Crystal record: AlHfN2F (P-6m2)

This crystal was derived from GaHfN2F (P-6m2; itself a randomly generated crystal) by replacing Ga by Al.

Method
Structure relaxed by PBE in the program VASP. Also run on that structure: MS2 (VASP). Relaxed separately: the machine-learned potential PET-MAD-S 1.6.

Computing times, on virtual CPUs of a shared server
Method | k-points | One run
PBE (VASP) | 12×12×6 | 2.7 min on 1 CPU
MS2 (VASP) | 12×12×6 | 15 min on 1 CPU
PET-MAD-S 1.6 | n/a | under 1 s on 1 CPU
One run is the wall time to compute the 5-atom cell from scratch, at fixed geometry with those k-points, plus any analysis of its bands, orbitals and charges, which differs between methods.

Structure
The crystal is hexagonal (P-6m2). Its primitive cell in JSON:
{"lattice_angstrom": [[3.3245, 0.0, 0.0], [-1.6622, 2.8791, 0.0], [0.0, 0.0, 6.1017]], "species": ["N", "N", "F", "Al", "Hf"], "fractional": [[0.3333, 0.6667, 0.3013], [0.3333, 0.6667, 0.6987], [0.6667, 0.3333, 0.0], [0.3333, 0.6667, 0.0], [0.6667, 0.3333, 0.5]]}

Hf has 6 N at 2.27 Å; Al has 3 F at 1.92 and 2 N at 1.84 Å.

Stability
At 0 K, PET-MAD-S 1.6 finds no imaginary vibration in a supercell of 20 atoms.

Properties
Band gap (eV): PBE gives 1.89, MS2 gives 2.08
Formation energy (eV/atom): PBE gives −1.570, PET-MAD-S 1.6 gives −1.818
Volume per atom (Å³): PBE gives 11.68, PET-MAD-S 1.6 gives 11.30
Bulk modulus (GPa): PET-MAD-S 1.6 gives 192
Harmonic-mean electron mass (m_e): PBE gives 0.291
Harmonic-mean hole mass (m_e): PBE gives 0.46

In PBE the gap is direct; the valence edge is mainly N p.